Relaxed structures: Fm-3m LaH2(110) on Pm-3m ZrRh3(110)

1 cell of LaH2(110) on 1 of ZrRh3(110), with [1-10] along [001]; the film is strained by −1.8% and −1.8% in the plane and +0.8% along its normal. The learned potential PET-MAD placed the film on the substrate, for up to three pairs of terminations. DFT then relaxed up to 6 Å on each side of the interface, with the rest of the substrate held and the rest of the film rigid, and the same atoms of each slab alone.

The interface (12 H, 6 La, 15 Rh and 5 Zr atoms), relaxed in r2SCAN+rVV10:
38
Lattice="3.9219 0 0 0 5.5464 0 0 0 38.4" pbc="T T F"
Zr 0.002 2.772 7.239
Rh 0.001 5.54 7.168
Rh 1.962 1.383 8.413
Rh 1.961 4.156 8.414
Zr 3.921 0.001 9.849
Rh 0 2.772 9.825
Rh 1.961 1.387 11.223
Rh 1.961 4.156 11.224
Rh 0 0 12.602
Zr 0 2.773 12.602
Rh 1.961 1.387 13.989
Rh 1.961 4.16 13.989
Zr 0 0.001 15.377
Rh 0 2.774 15.376
Rh 1.961 1.401 16.767
Rh 1.961 4.147 16.767
Rh 0 0.001 18.142
Zr 0 2.774 18.116
Rh 1.961 1.429 19.483
Rh 1.961 4.12 19.483
La 0 0.002 21.095
H 1.96 1.475 21.191
H 1.96 4.076 21.191
La 1.961 2.776 23.145
H 0 1.396 23.172
H 0 4.156 23.172
La 0.002 0.003 25.166
H 1.962 1.417 25.167
H 1.962 4.135 25.167
H 0 1.357 27.177
La 1.964 2.776 27.17
H 3.92 4.195 27.176
La 0 0.003 29.224
H 1.956 1.396 29.19
H 1.96 4.158 29.192
La 1.967 2.78 31.013
H 0.001 4.105 31.247
H 0.004 1.445 31.255

The strained slab of Fm-3m LaH2(110) alone (12 H and 6 La atoms), relaxed in r2SCAN+rVV10:
18
Lattice="3.9219 0 0 0 5.5464 0 0 0 24" pbc="T T F"
H 1.967 1.348 6.961
H 1.967 4.206 6.96
La 0.006 0.004 7.124
H 0.004 1.373 8.965
La 1.966 2.777 8.951
H 0.004 4.18 8.964
La 0.005 0.003 10.995
H 1.966 1.429 10.997
H 1.966 4.123 10.998
H 0.005 1.356 13.004
La 1.97 2.775 12.997
H 0.003 4.194 13.003
H 1.961 1.395 15.017
H 1.965 4.157 15.019
La 0.006 0.002 15.051
La 1.972 2.779 16.84
H 0.009 1.444 17.082
H 0.006 4.104 17.074

The interface (12 H, 6 La, 15 Rh and 5 Zr atoms), relaxed in r2SCAN+rVV10:
38
Lattice="3.9219 0 0 0 5.5464 0 0 0 38.4" pbc="T T F"
Rh 1.961 1.417 7.046
Rh 1.963 4.128 7.045
Zr 3.922 0.002 8.266
Rh 0.001 2.775 8.303
Rh 1.962 1.377 9.68
Rh 1.961 4.171 9.681
Rh 0 0.001 11.061
Zr 3.921 2.776 11.057
Rh 1.961 1.387 12.433
Rh 1.961 4.16 12.433
Zr 0 0 13.82
Rh 0 2.773 13.82
Rh 1.961 1.372 15.193
Rh 1.961 4.174 15.194
Zr 0.001 2.773 16.483
Rh 0.002 0 16.625
Rh 1.963 1.343 18.046
Rh 1.963 4.203 18.046
Rh 0.002 2.773 19.114
Zr 0.005 0 19.405
La 1.972 2.774 21.138
H 0.011 1.185 21.234
H 0.012 4.362 21.235
La 0.018 0.001 23.272
H 1.98 1.403 23.27
H 1.98 4.144 23.27
H 0.022 1.369 25.311
La 1.983 2.774 25.287
H 0.022 4.179 25.311
La 0.024 0.001 27.3
H 1.98 1.419 27.305
H 1.982 4.128 27.306
H 0.02 1.382 29.322
H 0.016 4.167 29.319
La 1.982 2.774 29.354
La 0.027 0.005 31.143
H 1.982 1.33 31.377
H 1.986 4.216 31.384
